Relaxed point defects in Cu3In2GaSe6 (C2)

Each is one defect in a periodic cell, named by the atoms that it adds and removes. Nearby atoms may have rearranged, and its site needn't be the most stable one. Unless it was free, the lattice is the bulk crystal's, which may come from another functional.

Co in place of one Cu atom (CoCu17Ga6In12Se36, atomic moments summing to 1.9 μB), relaxed in r2SCAN:
72
Lattice="0 11.4922 0 4.0352 0 -12.1763 -12.1607 5.7461 0.0171" pbc="T T T"
Se 2.128 1.469 -12.151
In -4.079 5.75 -12.162
Se -1.923 7.23 -12.127
Se -5.972 12.973 -12.117
Se -0.04 4.217 -10.287
Se -4.086 9.968 -10.277
Se -8.146 15.717 -10.27
Cu -2.056 2.875 -10.238
Cu -6.123 8.636 -10.222
Cu 2.009 8.59 -10.214
Ga 1.977 2.839 -10.134
Ga -2.047 8.615 -10.117
Ga -6.102 14.385 -10.126
Se -4.057 4.233 -10.032
Se -8.151 9.969 -10.022
Se 0.004 9.955 -10.034
Se 2.176 7.149 -8.27
Se -5.968 7.206 -8.274
Se -1.909 12.956 -8.277
In -0.01 5.742 -8.161
Cu -4.045 5.756 -8.162
Co -7.991 11.546 -8.218
Cu 0 11.49 -8.172
Se 1.888 1.497 -8.092
In -8.118 5.75 -8.146
Se -2.154 7.254 -8.093
In -4.035 11.478 -8.146
Se -6.142 13.058 -8.057
Se -8.244 10.134 -6.269
Se -4.171 4.36 -6.2
Se -0.122 10.08 -6.217
In -2.034 2.876 -6.082
Cu -10.136 8.628 -6.074
In -6.115 8.635 -6.091
Cu -2.044 8.616 -6.084
In 2.021 8.604 -6.102
Se 0.102 4.352 -5.954
Cu -6.084 14.391 -6.023
Se -3.955 10.093 -5.944
Se -8.009 15.85 -5.94
Se -10.022 7.259 -4.066
Se -1.915 7.252 -4.074
Se -5.967 12.99 -4.052
Cu -8.127 5.759 -3.979
In -4.069 5.763 -4.006
Cu -0.015 5.758 -3.999
In -8.122 11.485 -4.029
Cu -4.067 11.5 -3.987
In 0 11.487 -4.022
Se -6.222 7.223 -3.898
Se -2.149 12.947 -3.899
Se -10.262 12.958 -3.879
Se -8.123 4.229 -2.115
Se -0.023 4.226 -2.13
Ga -2.023 8.618 -2.052
Se -4.073 9.96 -2.129
Ga -10.138 8.622 -2.04
Ga -6.082 14.362 -2.032
Cu -2.028 2.872 -1.945
Se -4.048 4.229 -1.886
Cu -6.086 8.617 -1.928
Se -8.104 9.975 -1.89
Se 0.015 9.969 -1.89
Cu -10.123 14.366 -1.919
Cu -4.053 5.734 0.003
In -0.004 5.742 -0.004
Se -10.266 7.241 -0.027
Se -2.155 7.233 -0.043
Cu -8.105 11.476 0.005
In -4.053 11.468 0.007
Cu 0.003 11.477 -0.006
Se -6.203 12.966 -0.031

Co in place of one Cu atom (CoCu17Ga6In12Se36, charge -1, atomic moments summing to 1.2 μB), relaxed in r2SCAN:
72
Lattice="0 11.4922 0 4.0352 0 -12.1763 -12.1607 5.7461 0.0171" pbc="T T T"
In -4.069 5.777 -12.161
In -8.125 11.49 -12.153
In -0.004 11.493 -12.156
Se 2.143 1.498 -12.14
Se -1.901 7.24 -12.131
Se -5.959 12.983 -12.133
Se -0.014 4.224 -10.282
Se -4.077 9.966 -10.272
Se -8.134 15.716 -10.278
Cu -2.031 2.882 -10.248
Cu 2.02 8.597 -10.224
Cu -6.131 8.657 -10.221
Ga 2.031 2.878 -10.124
Ga -2.042 8.615 -10.114
Ga -6.078 14.399 -10.15
Se -4.031 4.245 -10.046
Se -8.114 10.031 -9.97
Se 0.012 9.953 -10.032
Se -5.963 7.21 -8.284
Se 2.218 7.159 -8.289
Se -1.906 12.959 -8.286
Cu -4.042 5.755 -8.165
In 0.019 5.762 -8.161
In -4.058 11.501 -8.157
Cu 0.006 11.493 -8.178
Se 1.893 1.499 -8.104
In -8.113 5.746 -8.146
Se -2.154 7.251 -8.086
Se -6.203 13.026 -8.131
Co -8.009 11.46 -8.035
Se -4.194 4.345 -6.211
Se -0.128 10.094 -6.217
Cu 1.963 2.824 -6.075
In -2.042 2.878 -6.085
In -6.091 8.607 -6.08
Cu -2.045 8.625 -6.088
In 2.012 8.605 -6.121
Se -8.283 10.034 -6.147
Cu -6.105 14.354 -6.09
Se 0.099 4.355 -5.958
Se -3.957 10.101 -5.952
Se -8.011 15.836 -5.946
Se -1.921 7.254 -4.081
Se -5.978 12.993 -4.078
Cu -8.122 5.745 -3.989
In -4.067 5.741 -4.008
Cu -0.017 5.766 -4.008
Se -10.031 7.226 -4.049
In -8.126 11.496 -3.983
Cu -4.08 11.503 -3.993
In -0.017 11.476 -4.009
Se -6.215 7.204 -3.877
Se -2.163 12.943 -3.894
Se -10.271 12.964 -3.883
Se -8.12 4.238 -2.112
Se -0.021 4.23 -2.141
Ga -2.043 8.617 -2.05
Se -4.075 9.982 -2.122
Ga -10.151 8.61 -2.034
Ga -6.086 14.359 -2.044
Cu -2.025 2.873 -1.95
Se -4.05 4.218 -1.885
Cu -6.079 8.627 -1.929
Se -8.109 9.961 -1.871
Se 0.002 9.96 -1.881
Cu -10.118 14.373 -1.925
Cu -4.047 5.728 0.002
Se -10.277 7.246 -0.013
Se -2.158 7.234 -0.044
Cu -8.106 11.475 0.01
Cu -0.002 11.479 -0.005
Se -6.209 12.971 -0.038

Co in place of one Cu atom (CoCu17Ga6In12Se36, charge +1, atomic moments summing to 2.8 μB), relaxed in r2SCAN:
72
Lattice="0 11.4922 0 4.0352 0 -12.1763 -12.1607 5.7461 0.0171" pbc="T T T"
In -4.08 5.745 -12.158
In -0.004 11.487 -12.167
Se 2.145 1.496 -12.133
Se -1.922 7.224 -12.131
Se -5.949 12.978 -12.138
Se -0.035 4.217 -10.296
Cu 2.014 8.622 -10.257
Se -4.072 9.963 -10.286
Se -8.139 15.725 -10.278
Cu -2.06 2.872 -10.242
Cu -6.106 8.635 -10.223
Ga -6.108 14.382 -10.154
Ga 1.978 2.848 -10.115
Ga -2.032 8.612 -10.128
Se -4.062 4.221 -10.023
Se -8.123 9.993 -10.03
Se 0.009 9.965 -10.034
Se -5.961 7.201 -8.284
Se 2.123 7.212 -8.275
Se -1.92 12.957 -8.281
In -0.048 5.709 -8.163
Cu -4.036 5.755 -8.162
In -4.026 11.455 -8.151
Cu -0.007 11.499 -8.174
Se 1.893 1.497 -8.088
In -8.113 5.745 -8.148
Se -2.148 7.258 -8.093
Co -8.133 11.506 -8.138
Se -6.206 12.982 -8.102
Se -4.185 4.336 -6.214
Se -8.219 10.096 -6.186
Se -0.126 10.089 -6.221
In -2.041 2.868 -6.08
Cu 2.008 2.874 -6.091
In -6.043 8.591 -6.09
Cu -2.036 8.614 -6.079
Cu -6.094 14.351 -6.076
In -10.134 14.401 -6.033
Se 0.099 4.353 -5.95
Se -3.937 10.1 -5.938
Se -7.988 15.854 -5.94
Se -1.926 7.245 -4.077
Se -10.017 7.258 -4.067
Se -5.961 12.997 -4.063
In -4.073 5.742 -4.012
Cu -8.123 5.759 -3.977
Cu -0.033 5.75 -3.991
In -8.116 11.532 -3.961
Cu -4.065 11.504 -3.983
In -0.003 11.495 -4.02
Se -6.217 7.219 -3.892
Se -10.283 12.954 -3.876
Se -2.15 12.952 -3.893
Se -8.122 4.232 -2.116
Se -0.02 4.221 -2.126
Ga -2.025 8.624 -2.06
Se -4.065 9.975 -2.121
Ga -10.134 8.62 -2.04
Ga -6.081 14.368 -2.036
Cu -2.026 2.873 -1.942
Se -4.047 4.224 -1.888
Cu -6.064 8.619 -1.927
Se -8.091 9.963 -1.884
Se 0.01 9.976 -1.893
Cu -10.127 14.38 -1.929
Se -2.158 7.23 -0.052
Cu -4.055 5.733 -0.005
In 0.01 5.781 -0.04
Se -10.266 7.244 -0.025
Cu -8.089 11.472 0.002
Cu 0 11.485 -0.012
Se -6.196 12.97 -0.036

Cr in place of one Cu atom (CrCu17Ga6In12Se36, charge +3, atomic moments summing to 1.6 μB), relaxed in r2SCAN:
72
Lattice="0 11.4922 0 4.0352 0 -12.1763 -12.1607 5.7461 0.0171" pbc="T T T"
Se 2.151 1.474 -12.153
In -4.054 5.749 -12.151
Cu -4.052 11.48 -12.162
Cu -8.114 17.214 -12.157
Se -1.908 7.24 -12.132
Se -5.953 12.97 -12.121
Se -0.044 4.219 -10.301
Cu 2.002 8.628 -10.254
Se -4.082 9.971 -10.284
Se -8.134 15.699 -10.287
Cu -2.063 2.879 -10.243
Ga 2.014 2.903 -10.192
Cu -6.092 8.628 -10.238
Ga -2.041 8.628 -10.124
Ga -6.09 14.359 -10.119
Se -4.058 4.226 -10.02
Se -8.1 9.976 -10.032
Se 0.006 9.978 -10.044
Se -5.968 7.211 -8.29
Se 2.148 7.22 -8.297
Se -1.921 12.956 -8.288
Se 1.911 1.45 -8.183
In -8.068 5.692 -8.156
Cu -4.058 5.761 -8.168
In -0.021 5.803 -8.228
Cu -8.11 11.508 -8.176
In -4.069 11.484 -8.158
Cu -0.025 11.489 -8.172
Se -2.178 7.264 -8.094
Se -6.215 12.991 -8.081
Se -4.187 4.359 -6.214
Se -8.225 10.137 -6.188
Se -0.139 10.084 -6.227
In -2.077 2.85 -6.09
Cr 1.979 2.854 -6.078
In -6.068 8.587 -6.081
Cu -2.055 8.621 -6.085
In 2.018 8.617 -6.09
Cu -6.072 14.356 -6.077
Se 0.048 4.436 -5.968
Se -3.962 10.098 -5.944
Se -7.989 15.828 -5.934
Se -1.922 7.256 -4.081
Se -5.959 12.994 -4.073
Cu -8.085 5.723 -3.978
In -4.058 5.745 -4.003
Cu -0.021 5.781 -3.966
Se -10.009 7.188 -3.978
In -0.053 11.446 -4.008
Cu -4.063 11.503 -3.994
Se -6.21 7.209 -3.875
In -8.12 11.54 -3.938
Se -10.278 12.976 -3.861
Se -2.16 12.96 -3.881
Se -8.116 4.225 -2.106
Se -0.019 4.231 -2.126
Se -4.059 9.977 -2.13
Ga -10.132 8.648 -1.973
Ga -2.022 8.616 -2.046
Ga -6.068 14.366 -2.044
Cu -2.018 2.88 -1.93
Se -4.034 4.222 -1.88
Cu -6.047 8.628 -1.928
Se -8.078 9.962 -1.86
Se 0.02 9.959 -1.87
Cu -10.11 14.378 -1.895
Cu -4.058 5.735 -0.008
Se -10.259 7.217 -0.012
Se -2.161 7.227 -0.039
In -12.154 11.515 0.016
In -4.05 11.498 -0.002
Se -6.203 12.98 -0.037

Cr in place of one Cu atom (CrCu17Ga6In12Se36, charge -1, atomic moments summing to 3.2 μB), relaxed in r2SCAN:
72
Lattice="0 11.4922 0 4.0352 0 -12.1763 -12.1607 5.7461 0.0171" pbc="T T T"
In -4.047 5.746 -12.162
In 4.034 5.744 -12.171
In -0.054 11.491 -12.16
Se 2.054 1.551 -12.135
Se -1.898 7.244 -12.133
Se -5.963 12.964 -12.114
Se -0.056 4.242 -10.27
Se -4.075 9.971 -10.275
Cu -2.072 2.89 -10.234
Cu 1.96 8.583 -10.24
Cu -6.113 8.654 -10.199
Se -8.145 15.631 -10.191
Ga 1.977 2.896 -10.11
Ga -2.044 8.615 -10.119
Ga -6.082 14.332 -10.096
Se -4.071 4.232 -10.026
Se -8.127 9.976 -10.019
Se -0.006 9.968 -10.031
Se -5.973 7.205 -8.274
Se 2.132 7.194 -8.271
Se -1.911 12.961 -8.281
Cu -4.058 5.755 -8.163
Cu -8.102 11.501 -8.156
Cu -0.002 11.505 -8.176
Se 1.888 1.507 -8.099
In -8.123 5.742 -8.123
In -0.028 5.754 -8.143
Se -2.173 7.256 -8.093
In -4.047 11.486 -8.147
Se -6.202 12.975 -8.07
Se -4.184 4.342 -6.214
Se -8.23 10.089 -6.205
Se -0.13 10.092 -6.228
In -2.036 2.871 -6.08
Cu 2.02 2.866 -6.094
In -6.083 8.618 -6.08
Cu -2.037 8.613 -6.087
In 2.014 8.617 -6.083
Cu -6.089 14.356 -6.078
Se 0.11 4.34 -5.958
Se -3.941 10.093 -5.946
Se -7.997 15.831 -5.924
Se -1.923 7.226 -4.101
Se -10.014 7.256 -4.069
Se -5.953 13.001 -4.073
In -4.075 5.739 -4.016
Cu -0.026 5.744 -4.011
Cu -8.123 5.759 -3.987
In -8.097 11.502 -4.019
Cu -4.067 11.498 -3.996
In -0.005 11.494 -4.028
Se -6.213 7.212 -3.884
Se -10.261 12.93 -3.887
Se -2.156 12.951 -3.886
Se -8.12 4.235 -2.123
Se -0.01 4.238 -2.137
Ga -2.049 8.579 -2.07
Ga -10.115 8.654 -2.063
Se -4.058 9.984 -2.128
Cu -2.014 2.904 -1.96
Se 0.028 9.873 -1.979
Ga -6.087 14.365 -2.044
Se -4.052 4.225 -1.888
Cu -6.052 8.634 -1.935
Se -8.072 9.987 -1.895
Cu -10.069 14.324 -1.927
Cu -4.056 5.724 0.001
Se -2.162 7.217 -0.047
Se -10.174 7.316 -0.032
Cu -8.097 11.467 0.01
Se -6.234 12.994 -0.031
Cr -12.144 17.221 0.001

Cr in place of one Cu atom (CrCu17Ga6In12Se36, charge +2, atomic moments summing to 2.4 μB), relaxed in r2SCAN:
72
Lattice="0 11.4922 0 4.0352 0 -12.1763 -12.1607 5.7461 0.0171" pbc="T T T"
Se 2.121 1.463 -12.154
Se -1.916 7.23 -12.134
Se -5.958 12.968 -12.125
Se -0.053 4.215 -10.3
Cu 1.994 8.656 -10.289
Se -4.088 9.97 -10.28
Se -8.144 15.731 -10.282
Cu -2.072 2.87 -10.242
Cu -6.107 8.626 -10.22
Ga -6.098 14.407 -10.162
Ga 1.92 2.793 -10.138
Ga -2.043 8.61 -10.128
Se -8.181 9.906 -10.077
Se -4.057 4.239 -10.038
Se -0.012 9.977 -10.039
Se -5.958 7.2 -8.285
Se 2.086 7.257 -8.313
Se -1.914 12.963 -8.282
In -0.05 5.711 -8.167
Cu -4.036 5.758 -8.169
Cr -8.075 11.518 -8.167
Cu -0.018 11.494 -8.171
Se 1.882 1.483 -8.085
In -8.114 5.748 -8.148
Se -2.153 7.261 -8.093
In -4.023 11.465 -8.146
Se -6.126 13.092 -8.047
Se -4.154 4.375 -6.202
Se -8.201 10.026 -6.156
Se -0.131 10.087 -6.22
In -2.032 2.872 -6.078
Cu 1.995 2.851 -6.084
In -6.018 8.562 -6.069
Cu -2.043 8.617 -6.082
Se 0.113 4.353 -5.953
In -10.131 14.403 -6.034
Cu -6.062 14.416 -6.011
Se -3.936 10.104 -5.933
Se -7.988 15.861 -5.937
Se -10.017 7.25 -4.061
Se -1.91 7.254 -4.077
Se -5.952 12.998 -4.06
In -4.048 5.749 -3.989
Cu -8.123 5.757 -3.972
Cu -0.029 5.75 -3.998
In -8.102 11.521 -3.969
Cu -4.06 11.507 -3.98
In -0.008 11.492 -4.017
Se -6.209 7.199 -3.873
Se -10.27 12.944 -3.883
Se -2.151 12.955 -3.891
Se -8.126 4.226 -2.117
Se -0.026 4.224 -2.134
Ga -2.018 8.625 -2.059
Se -4.068 9.963 -2.137
Ga -10.135 8.628 -2.043
Ga -6.078 14.367 -2.033
Cu -2.024 2.874 -1.939
Se -4.042 4.219 -1.875
Cu -6.068 8.619 -1.926
Se -8.09 9.964 -1.878
Se 0.021 9.968 -1.889
Cu -10.123 14.364 -1.926
Se -2.162 7.23 -0.052
Cu -4.058 5.734 -0.005
In -8.111 5.758 0.004
In -0.003 5.77 -0.039
Se -10.273 7.247 -0.028
Cu -8.091 11.47 0.005
In -4.064 11.471 -0.012
Cu -0.002 11.483 -0.018
Se -6.207 12.97 -0.035

Cr in place of one Cu atom (CrCu17Ga6In12Se36, charge +1, atomic moments summing to 3.3 μB), relaxed in r2SCAN:
72
Lattice="0 11.4922 0 4.0352 0 -12.1763 -12.1607 5.7461 0.0171" pbc="T T T"
In 4.034 5.735 -12.175
In -0.07 11.461 -12.16
Se 2.045 1.547 -12.057
Se -1.91 7.24 -12.133
Se -5.965 12.955 -12.135
Se -0.059 4.248 -10.262
Se -4.085 9.972 -10.274
Cu -2.07 2.886 -10.223
Cu -6.111 8.641 -10.206
Cu 1.943 8.577 -10.221
Se -8.189 15.653 -10.227
Ga -2.06 8.611 -10.112
Ga -6.075 14.339 -10.137
Ga 1.982 2.946 -10.045
Se -4.071 4.243 -10.041
Se -8.11 9.99 -10.011
Se -0.022 9.968 -10.026
Se -5.968 7.197 -8.279
Se 2.131 7.192 -8.265
Se -1.921 12.957 -8.274
Cu -4.049 5.748 -8.16
In -4.066 11.499 -8.153
Cu -0.012 11.496 -8.167
Se 1.873 1.509 -8.082
In -8.129 5.776 -8.127
In -0.03 5.759 -8.132
Se -2.172 7.256 -8.086
Cu -8.095 11.509 -8.143
Se -6.217 13.013 -8.094
Se -4.176 4.343 -6.207
Se -8.221 10.085 -6.209
Se -0.13 10.086 -6.215
In -2.033 2.876 -6.084
Cu -10.138 8.623 -6.069
In -6.078 8.61 -6.08
Cu -2.042 8.616 -6.083
In 2.018 8.622 -6.088
Cu -6.085 14.362 -6.08
Se -3.95 10.102 -5.955
Se -7.999 15.84 -5.958
Se 0.107 4.346 -5.949
Se -1.922 7.24 -4.087
Se -9.997 7.255 -4.071
In 0.009 11.519 -4.051
Se -5.956 13.002 -4.077
In -4.061 5.727 -4.003
Cu -8.106 5.752 -4.006
Cu -0.026 5.755 -4.005
In -8.095 11.498 -4.025
Cu -4.07 11.501 -4.001
Se -6.197 7.202 -3.887
Se -10.254 12.93 -3.904
Se -2.15 12.947 -3.887
Se -8.104 4.223 -2.141
Se -0.012 4.228 -2.137
Ga -2.061 8.571 -2.053
Ga -10.103 8.674 -2.089
Se -4.06 9.977 -2.131
Se 0.043 9.866 -1.982
Ga -6.069 14.351 -2.046
Cu -2.003 2.86 -1.927
Se -4.03 4.206 -1.869
Cu -6.065 8.623 -1.938
Se -8.068 9.992 -1.892
Cu -10.058 14.316 -1.942
Se -10.183 7.306 -0.059
In -8.068 5.732 -0.012
Cu -4.061 5.727 0.003
Se -2.16 7.213 -0.036
Cu -8.091 11.471 0.012
Cr -0.027 11.466 -0.038
Se -6.215 12.989 -0.024

Cr in place of one Cu atom (CrCu35Ga12In24Se72, atomic moments summing to 3.9 μB), relaxed in r2SCAN:
144
Lattice="-8.0887 -5.7461 12.182 -8.1255 5.7461 -12.1592 4.0352 -11.4922 -12.1763" pbc="T T T"
In -4.065 -5.761 -20.341
In -6.111 -8.612 -18.247
Cr -6.113 -2.925 -18.24
Se -3.964 -7.142 -18.128
In -8.156 -5.76 -16.153
Cu -4.05 -5.773 -16.151
Se -5.973 -4.324 -16.118
Se -4.081 -7.288 -14.282
Se -8.139 -1.529 -14.28
Ga -10.163 -8.64 -14.199
Ga -2.04 -8.636 -14.214
Ga -6.103 -2.888 -14.15
Cu -6.098 -8.621 -14.092
Se -0.009 -7.274 -14.064
Se -4.066 -1.529 -14.053
Se -8.131 -7.291 -14.037
Se -10.288 -10.019 -12.187
Se -2.171 -10.016 -12.204
Se 2.141 -10.021 -12.181
Cu -8.133 -5.775 -12.153
In -4.073 -5.752 -12.162
Cu -0.018 -5.765 -12.175
Se -6.237 -4.276 -12.151
In -8.128 0.008 -12.158
Cu -4.069 -0.016 -12.168
Cu -8.125 5.72 -12.164
Se -5.969 -10.015 -12.12
Se -10.018 -4.264 -12.122
Se -1.916 -4.269 -12.129
Se -5.964 1.476 -12.13
Se -8.136 -7.276 -10.26
Se -0.025 -7.277 -10.287
Se -4.082 -1.52 -10.278
Se -8.123 4.203 -10.282
Cu -10.159 -8.619 -10.219
Cu -2.05 -8.617 -10.235
Ga 2.015 -8.632 -10.181
Cu -6.104 -2.861 -10.202
Ga -6.098 -8.626 -10.114
Ga -10.142 -2.872 -10.117
Ga -2.047 -2.874 -10.126
Ga -6.09 2.858 -10.121
Se -12.164 -7.272 -10.033
Se -4.054 -7.27 -10.03
Se -8.106 -1.511 -10.031
Se -10.023 -10.028 -8.26
Se -1.91 -10.029 -8.276
Se -5.965 -4.283 -8.256
Se -10.019 1.462 -8.26
Cu -8.114 -11.487 -8.157
In -4.063 -11.493 -8.158
Cu -0.035 -11.522 -8.183
Se 1.882 -10.064 -8.21
Cu -12.148 -5.717 -8.194
Cu -4.056 -5.739 -8.165
In -0.019 -5.729 -8.18
Cu -8.109 0.005 -8.156
In -4.062 0.001 -8.154
Se -6.217 -9.996 -8.088
In -8.116 -5.74 -8.144
Se -10.259 -4.227 -8.087
Se -2.171 -4.234 -8.1
Se -6.214 1.501 -8.087
Se -8.237 -12.892 -6.2
Se -0.13 -12.889 -6.204
Se -12.214 -7.076 -6.202
Se -4.201 -7.137 -6.206
Se -8.235 -1.393 -6.195
In -10.122 -8.611 -6.069
Cu -6.093 -8.635 -6.079
In -2.063 -8.616 -6.086
Cu -10.143 -2.873 -6.069
In -6.092 -2.866 -6.07
Cu -2.038 -2.878 -6.085
Cu -6.092 2.866 -6.078
Se -3.944 -12.892 -5.959
Se 0.028 -7.077 -5.954
Se -3.945 -1.398 -5.955
Se -7.982 -7.135 -5.945
Se -12.054 -1.397 -5.944
Se -5.963 -9.995 -4.069
Se -10.011 -4.23 -4.055
Se -1.921 -4.235 -4.069
Se -5.963 1.498 -4.07
In -8.117 -11.491 -4.002
Cu -4.067 -11.489 -4.001
In -12.161 -5.728 -3.976
Cu -8.127 -5.736 -3.987
In -4.067 -5.74 -4.007
Cu -0.03 -5.721 -3.963
Cu -12.178 0.004 -3.983
In -8.12 0.005 -3.996
Cu -4.073 0.001 -3.995
Se -10.267 -10.023 -3.878
Se -2.161 -10.025 -3.891
Se -14.321 -4.285 -3.873
Se -6.217 -4.282 -3.881
Se -10.27 1.465 -3.879
Se -4.068 -13.014 -2.13
Se -8.131 -7.266 -2.122
Se -12.178 -1.52 -2.111
Se -4.078 -1.522 -2.124
Cu -6.075 -14.358 -1.952
Ga -6.09 -8.621 -2.045
Ga -10.132 -2.869 -2.03
Ga -2.035 -2.873 -2.044
Cu -10.132 -8.615 -1.915
Cu -2.026 -8.612 -1.933
Se -4.051 -7.271 -1.887
Cu -14.181 -2.872 -1.916
Cu -6.08 -2.872 -1.924
Se -8.096 -1.52 -1.874
Se 0.009 -1.531 -1.893
In -4.052 -11.49 -0.003
Se -6.212 -10.01 -0.037
Cu -4.055 -5.763 0.002
In -8.114 -5.747 0.008
Se -10.267 -4.259 -0.025
Se -5.956 -4.273 0.044
Se -2.162 -4.261 -0.037
In -12.163 -0.003 0.02
Cu -8.106 -0.015 0.015
In -4.055 -0.008 0.006
Cu -6.086 -8.615 1.936
Se -4.06 -7.272 1.892
Cu -2.028 -2.874 1.94
Se -8.116 -1.53 1.899
Cu -10.142 -2.869 1.951
Se -8.091 -7.268 2.136
Ga -6.084 -2.89 2.053
Se -4.044 -1.543 2.125
Se -12.146 -1.521 2.151
Se -5.946 -10.03 3.895
Se -9.998 -4.289 3.903
Cu -8.09 -5.749 4.01
In -4.043 -5.744 4.015
Se -6.2 -4.249 4.086
Se -8.215 -7.15 5.97
In -6.07 -8.62 6.092
In -10.125 -2.872 6.093
Cu -6.071 -2.882 6.095
Se -5.948 -4.25 8.103
In -8.101 -5.749 8.168
Se -10.251 -4.289 8.278
